Relaxed surfaces of WB (I41/amd)

Miller indices refer to the conventional cell with roughly a = 3.1 Å, c = 16.9 Å. A slab's termination, or an adsorbate's site, needn't be the most stable one. Unless it was free, the lattice is the bulk crystal's, which may come from another functional.

A (001) slab (8 B and 8 W atoms), relaxed in r2SCAN:
16
Lattice="3.1293 0 0 0 3.1293 0 0 0 30.5758" pbc="T T F"
B 0 2.347 7.589
W 1.565 0.782 8.034
W 0 2.347 9.867
B 1.565 0.782 10.522
B 1.565 2.347 11.6
W 0 0.782 12.282
W 1.565 2.347 14.073
B 0 0.782 14.765
B 1.565 0.782 15.811
W 0 2.347 16.502
W 1.565 0.782 18.294
B 0 2.347 18.975
B 0 0.782 20.054
W 1.565 2.347 20.709
W 0 0.782 22.542
B 1.565 2.347 22.986

A (001) slab with H2O added as an adsorbate (32 B, 2 H, 1 O and 32 W atoms), relaxed in r2SCAN with the first 32 atoms held:
67
Lattice="6.2587 0 0 0 6.2587 0 0 0 30.5758" pbc="T T F"
B 0 2.347 6.339
B 3.129 2.347 6.339
B 0 5.476 6.339
B 3.129 5.476 6.339
W 1.565 0.782 6.784
W 4.694 0.782 6.784
W 1.565 3.912 6.784
W 4.694 3.912 6.784
W 0 2.347 8.617
W 3.129 2.347 8.617
W 0 5.476 8.617
W 3.129 5.476 8.617
B 1.565 0.782 9.272
B 4.694 0.782 9.272
B 1.565 3.912 9.272
B 4.694 3.912 9.272
B 1.565 2.347 10.35
B 4.694 2.347 10.35
B 1.565 5.476 10.35
B 4.694 5.476 10.35
W 0 0.782 11.032
W 3.129 0.782 11.032
W 0 3.912 11.032
W 3.129 3.912 11.032
W 1.565 2.347 12.823
W 4.694 2.347 12.823
W 1.565 5.476 12.823
W 4.694 5.476 12.823
B 0 0.782 13.515
B 3.129 0.782 13.515
B 0 3.912 13.515
B 3.129 3.912 13.515
B 1.564 0.782 14.557
B 4.695 0.783 14.556
B 1.564 3.912 14.561
B 4.695 3.911 14.561
W 3.129 2.349 15.249
W 3.131 5.474 15.249
W 0.001 2.347 15.252
W 6.258 5.476 15.252
W 1.572 0.782 17.029
W 4.687 0.784 17.028
W 1.572 3.912 17.05
W 4.688 3.91 17.049
B 0 2.347 17.719
B 3.13 2.35 17.738
B 0.002 5.476 17.718
B 3.128 5.474 17.736
B 0 0.783 18.774
B 3.129 0.783 18.799
B 0 3.912 18.814
B 3.129 3.912 18.834
W 4.709 5.503 19.448
W 1.55 2.321 19.454
W 4.71 2.32 19.46
W 1.55 5.502 19.461
W 3.131 0.782 21.277
W 0 3.912 21.281
W 3.133 3.913 21.286
W 6.256 0.782 21.397
B 1.578 2.362 21.709
B 4.682 2.362 21.733
B 1.58 5.463 21.731
B 4.682 5.462 21.703
O 0 0.784 23.698
H 0.909 0.534 23.911
H 6.179 1.722 23.916

A (001) slab with NH3 added as an adsorbate (32 B, 3 H, 1 N and 32 W atoms), relaxed in r2SCAN with the first 32 atoms held:
68
Lattice="6.2587 0 0 0 6.2587 0 0 0 30.5758" pbc="T T F"
B 0 2.347 6.339
B 3.129 2.347 6.339
B 0 5.476 6.339
B 3.129 5.476 6.339
W 1.565 0.782 6.784
W 4.694 0.782 6.784
W 1.565 3.912 6.784
W 4.694 3.912 6.784
W 0 2.347 8.617
W 3.129 2.347 8.617
W 0 5.476 8.617
W 3.129 5.476 8.617
B 1.565 0.782 9.272
B 4.694 0.782 9.272
B 1.565 3.912 9.272
B 4.694 3.912 9.272
B 1.565 2.347 10.35
B 4.694 2.347 10.35
B 1.565 5.476 10.35
B 4.694 5.476 10.35
W 0 0.782 11.032
W 3.129 0.782 11.032
W 0 3.912 11.032
W 3.129 3.912 11.032
W 1.565 2.347 12.823
W 4.694 2.347 12.823
W 1.565 5.476 12.823
W 4.694 5.476 12.823
B 0 0.782 13.515
B 3.129 0.782 13.515
B 0 3.912 13.515
B 3.129 3.912 13.515
B 1.564 0.782 14.556
B 4.695 0.782 14.556
B 1.564 3.912 14.561
B 4.695 3.912 14.561
W 3.129 2.35 15.249
W 3.129 5.474 15.249
W 0 2.348 15.252
W 0 5.476 15.252
W 1.573 0.783 17.026
W 4.685 0.783 17.027
W 1.572 3.912 17.051
W 4.686 3.912 17.051
B 0 2.347 17.718
B 3.129 2.351 17.739
B 0 5.477 17.718
B 3.129 5.473 17.739
B 0 0.782 18.769
B 3.13 0.782 18.799
B 0.001 3.912 18.818
B 3.13 3.912 18.841
W 1.548 2.317 19.455
W 4.712 2.316 19.457
W 1.548 5.507 19.455
W 4.712 5.508 19.457
W 3.126 0.782 21.272
W 0.001 3.912 21.278
W 3.129 3.912 21.288
W 6.253 0.782 21.428
B 1.578 2.364 21.718
B 4.679 2.362 21.724
B 1.578 5.46 21.718
B 4.678 5.461 21.725
N 6.246 0.783 23.69
H 5.295 0.785 24.038
H 0.467 1.609 24.028
H 0.467 6.218 24.032

A (112) slab (16 B and 16 W atoms), relaxed in r2SCAN:
32
Lattice="4.4255 0 0 0 8.7305 0 0 0 21.9644" pbc="T T F"
B 3.89 0.132 7.391
B 2.748 4.498 7.391
B 1.708 3.081 7.607
B 0.504 7.447 7.607
W 1.656 0.709 7.72
W 0.557 5.074 7.72
W 3.892 2.47 8.018
W 2.746 6.835 8.018
B 0.53 3.889 9.563
B 1.682 8.254 9.563
W 3.911 0.178 9.755
W 2.728 4.543 9.755
W 1.697 1.914 10.112
W 0.516 6.28 10.112
B 3.893 2.582 10.254
B 2.745 6.947 10.254
B 2.745 3.345 11.71
B 3.893 7.71 11.71
W 0.516 4.012 11.853
W 1.697 8.377 11.853
W 3.911 1.383 12.209
W 2.728 5.749 12.209
B 1.682 2.038 12.402
B 0.53 6.403 12.402
W 2.746 3.456 13.946
W 3.892 7.822 13.946
W 1.656 0.852 14.244
W 0.557 5.218 14.244
B 0.504 2.845 14.358
B 1.708 7.21 14.358
B 3.89 1.429 14.573
B 2.748 5.794 14.573

A (112) slab with H2O added as an adsorbate (32 B, 2 H, 1 O and 32 W atoms), relaxed in r2SCAN with the first 32 atoms held:
67
Lattice="-8.8511 0 0 -4.4255 -8.7305 0 0 0 21.9644" pbc="T T F"
B -9.387 -8.598 6.141
B -4.961 -8.598 6.141
B -10.528 -4.233 6.141
B -6.103 -4.233 6.141
B -11.568 -5.649 6.357
B -7.143 -5.649 6.357
B -8.347 -1.284 6.357
B -3.921 -1.284 6.357
W -11.621 -8.022 6.47
W -7.195 -8.022 6.47
W -8.294 -3.656 6.47
W -3.868 -3.656 6.47
W -9.384 -6.261 6.768
W -4.959 -6.261 6.768
W -6.105 -1.895 6.768
W -1.68 -1.895 6.768
B -8.321 -4.842 8.313
B -3.895 -4.842 8.313
B -7.169 -0.477 8.313
B -2.743 -0.477 8.313
W -9.366 -8.553 8.505
W -4.94 -8.553 8.505
W -10.549 -4.188 8.505
W -6.123 -4.188 8.505
W -11.58 -6.816 8.862
W -7.154 -6.816 8.862
W -8.335 -2.451 8.862
W -3.91 -2.451 8.862
B -9.383 -6.149 9.004
B -4.958 -6.149 9.004
B -6.106 -1.784 9.004
B -1.68 -1.784 9.004
B -10.526 -5.391 10.455
B -6.103 -5.392 10.453
B -4.957 -1.027 10.461
B -0.537 -1.031 10.455
W -8.33 -4.717 10.597
W -3.907 -4.721 10.599
W -7.158 -0.356 10.601
W -2.729 -0.357 10.6
W -9.365 -7.355 10.961
W -4.943 -7.351 10.965
W -6.107 -2.986 10.969
W -1.714 -2.988 10.969
B -7.17 -6.7 11.143
B -8.322 -2.338 11.148
B -11.595 -6.689 11.156
B -3.89 -2.328 11.158
W -10.512 -5.276 12.681
W -6.124 -5.282 12.68
W -4.958 -0.903 12.694
W -0.527 -0.914 12.692
W -11.612 -7.892 12.992
W -7.196 -7.872 12.994
B -3.919 -5.904 12.981
W -8.293 -3.52 12.995
W -3.869 -3.507 13.049
B -8.345 -5.883 13.131
B -7.147 -1.522 13.11
B -2.711 -1.52 13.079
B -9.386 -7.299 13.328
B -4.958 -7.316 13.319
B -6.116 -2.944 13.316
B -1.662 -2.935 13.314
O -3.901 -3.75 15.339
H -3.227 -4.401 15.568
H -4.753 -4.15 15.56

A (112) slab with NH3 added as an adsorbate (32 B, 3 H, 1 N and 32 W atoms), relaxed in r2SCAN with the first 32 atoms held:
68
Lattice="-8.8511 0 0 -4.4255 -8.7305 0 0 0 21.9644" pbc="T T F"
B -9.387 -8.598 6.141
B -4.961 -8.598 6.141
B -10.528 -4.233 6.141
B -6.103 -4.233 6.141
B -11.568 -5.649 6.357
B -7.143 -5.649 6.357
B -8.347 -1.284 6.357
B -3.921 -1.284 6.357
W -11.621 -8.022 6.47
W -7.195 -8.022 6.47
W -8.294 -3.656 6.47
W -3.868 -3.656 6.47
W -9.384 -6.261 6.768
W -4.959 -6.261 6.768
W -6.105 -1.895 6.768
W -1.68 -1.895 6.768
B -8.321 -4.842 8.313
B -3.895 -4.842 8.313
B -7.169 -0.477 8.313
B -2.743 -0.477 8.313
W -9.366 -8.553 8.505
W -4.94 -8.553 8.505
W -10.549 -4.188 8.505
W -6.123 -4.188 8.505
W -11.58 -6.816 8.862
W -7.154 -6.816 8.862
W -8.335 -2.451 8.862
W -3.91 -2.451 8.862
B -9.383 -6.149 9.004
B -4.958 -6.149 9.004
B -6.106 -1.784 9.004
B -1.68 -1.784 9.004
B -10.527 -5.396 10.456
B -6.107 -5.392 10.463
B -4.964 -1.025 10.456
B -0.535 -1.027 10.454
W -8.334 -4.722 10.6
W -3.906 -4.72 10.601
W -7.159 -0.352 10.595
W -2.732 -0.357 10.594
W -9.348 -7.353 10.972
W -4.959 -7.351 10.97
W -6.124 -2.99 10.962
W -1.695 -2.986 10.966
B -11.592 -6.705 11.145
B -8.319 -2.334 11.143
B -7.175 -6.692 11.162
B -3.894 -2.323 11.156
W -10.537 -5.279 12.692
W -6.103 -5.267 12.695
W -4.978 -0.911 12.681
W -0.515 -0.915 12.681
W -11.622 -7.884 12.993
W -8.294 -3.504 12.994
W -3.877 -3.526 12.993
B -2.72 -1.536 12.992
W -7.192 -7.876 13.067
B -8.352 -5.886 13.065
B -3.915 -5.884 13.118
B -7.146 -1.516 13.134
B -9.406 -7.299 13.31
B -4.942 -7.305 13.314
B -1.681 -2.951 13.32
B -6.103 -2.932 13.33
N -7.185 -8.087 15.342
H -3.14 -0.256 15.613
H -6.242 -8.016 15.704
H -7.753 -7.364 15.768

A (110) slab (16 B and 16 W atoms), relaxed in r2SCAN:
32
Lattice="4.4255 0 0 -2.2128 8.4454 0 0 0 22.4847" pbc="T T F"
B 1.679 0.608 7.393
B -0.573 3.615 7.393
W 3.872 1.259 7.584
W 1.659 2.964 7.584
B 2.802 4.935 7.94
B 0.517 7.733 7.94
W 0.568 5.408 8.476
W -1.675 7.26 8.476
B 3.874 0.546 9.663
W 1.677 1.259 9.667
W -0.57 2.964 9.667
B 1.657 3.676 9.663
B 0.561 4.769 10.62
W 2.775 5.453 10.644
W 0.544 7.215 10.644
B -1.667 7.899 10.62
W 3.882 1.23 11.84
W 1.65 2.992 11.84
B 1.667 0.547 11.864
B -0.561 3.676 11.864
B 2.768 4.769 12.821
W 0.57 5.481 12.817
W -1.677 7.187 12.817
B 0.551 7.899 12.821
W 1.675 1.186 14.009
W -0.568 3.037 14.009
B 3.908 0.712 14.544
B 1.624 3.51 14.544
W 2.766 5.481 14.901
W 0.553 7.187 14.901
B 0.573 4.831 15.091
B -1.679 7.837 15.091

A (110) slab with H2O added as an adsorbate (32 B, 2 H, 1 O and 32 W atoms), relaxed in r2SCAN with the first 32 atoms held:
67
Lattice="2.2128 8.4454 0 -8.8511 0 0 0 0 22.4847" pbc="T T F"
B -7.172 0.608 6.143
B -2.746 0.608 6.143
B -4.999 3.615 6.143
B -0.573 3.615 6.143
W -4.979 1.259 6.334
W -0.553 1.259 6.334
W -7.192 2.964 6.334
W -2.766 2.964 6.334
B -6.049 4.935 6.69
B -1.624 4.935 6.69
B -3.908 7.733 6.69
B 0.517 7.733 6.69
W -3.857 5.408 7.226
W 0.568 5.408 7.226
W -6.1 7.26 7.226
W -1.675 7.26 7.226
B -4.977 0.546 8.413
B -0.551 0.546 8.413
W -7.174 1.259 8.417
W -2.749 1.259 8.417
W -4.996 2.964 8.417
W -0.57 2.964 8.417
B -7.194 3.676 8.413
B -2.768 3.676 8.413
B -3.865 4.769 9.37
B 0.561 4.769 9.37
W -6.076 5.453 9.394
W -1.65 5.453 9.394
W -3.882 7.215 9.394
W 0.544 7.215 9.394
B -6.092 7.899 9.37
B -1.667 7.899 9.37
B -7.184 0.543 10.614
B -2.759 0.545 10.615
W -4.969 1.232 10.585
W -0.544 1.232 10.587
W -7.204 2.995 10.592
W -2.778 2.994 10.587
B -4.99 3.68 10.619
B -0.562 3.684 10.613
B -6.084 4.77 11.585
B -1.657 4.774 11.57
W -3.872 5.479 11.579
W 0.586 5.476 11.577
W -6.106 7.19 11.565
W -1.677 7.187 11.565
B -3.879 7.897 11.571
B 0.547 7.899 11.572
W -7.176 1.179 12.758
W -2.761 1.186 12.76
W -4.988 3.029 12.758
W -0.574 3.038 12.757
B -4.947 0.726 13.324
B -0.518 0.705 13.274
B -7.231 3.516 13.255
B -2.797 3.501 13.298
W -1.664 5.483 13.648
W -3.868 7.193 13.647
W 0.547 7.19 13.646
W -6.087 5.466 13.712
B -3.839 4.823 13.829
B 0.55 4.821 13.824
B -6.109 7.836 13.838
B -1.681 7.846 13.841
O -6.082 5.098 15.981
H -6.851 4.547 16.173
H -5.301 4.56 16.16

A (110) slab with NH3 added as an adsorbate (32 B, 3 H, 1 N and 32 W atoms), relaxed in r2SCAN with the first 32 atoms held:
68
Lattice="2.2128 8.4454 0 -8.8511 0 0 0 0 22.4847" pbc="T T F"
B -7.172 0.608 6.143
B -2.746 0.608 6.143
B -4.999 3.615 6.143
B -0.573 3.615 6.143
W -4.979 1.259 6.334
W -0.553 1.259 6.334
W -7.192 2.964 6.334
W -2.766 2.964 6.334
B -6.049 4.935 6.69
B -1.624 4.935 6.69
B -3.908 7.733 6.69
B 0.517 7.733 6.69
W -3.857 5.408 7.226
W 0.568 5.408 7.226
W -6.1 7.26 7.226
W -1.675 7.26 7.226
B -4.977 0.546 8.413
B -0.551 0.546 8.413
W -7.174 1.259 8.417
W -2.749 1.259 8.417
W -4.996 2.964 8.417
W -0.57 2.964 8.417
B -7.194 3.676 8.413
B -2.768 3.676 8.413
B -3.865 4.769 9.37
B 0.561 4.769 9.37
W -6.076 5.453 9.394
W -1.65 5.453 9.394
W -3.882 7.215 9.394
W 0.544 7.215 9.394
B -6.092 7.899 9.37
B -1.667 7.899 9.37
B -7.184 0.542 10.614
B -2.76 0.546 10.614
W -4.969 1.232 10.586
W -0.545 1.233 10.586
W -7.204 2.996 10.593
W -2.778 2.995 10.588
B -4.991 3.68 10.621
B -0.561 3.684 10.613
B -6.085 4.77 11.586
B -1.657 4.775 11.569
W -3.876 5.48 11.578
W 0.589 5.477 11.577
W -6.107 7.191 11.565
W -1.677 7.187 11.563
B -3.88 7.897 11.571
B 0.546 7.9 11.572
W -7.176 1.179 12.758
W -2.763 1.186 12.76
W -4.989 3.031 12.761
W -0.575 3.039 12.758
B -4.948 0.726 13.324
B -0.518 0.7 13.268
B -7.233 3.516 13.258
B -2.797 3.501 13.299
W -1.664 5.484 13.647
W -3.867 7.192 13.646
W 0.543 7.189 13.644
W -6.085 5.462 13.732
B -3.836 4.823 13.826
B 0.547 4.82 13.824
B -6.112 7.833 13.843
B -1.681 7.847 13.842
N -6.091 5.12 15.989
H -6.711 4.353 16.22
H -5.16 4.896 16.318
H -6.415 5.947 16.475
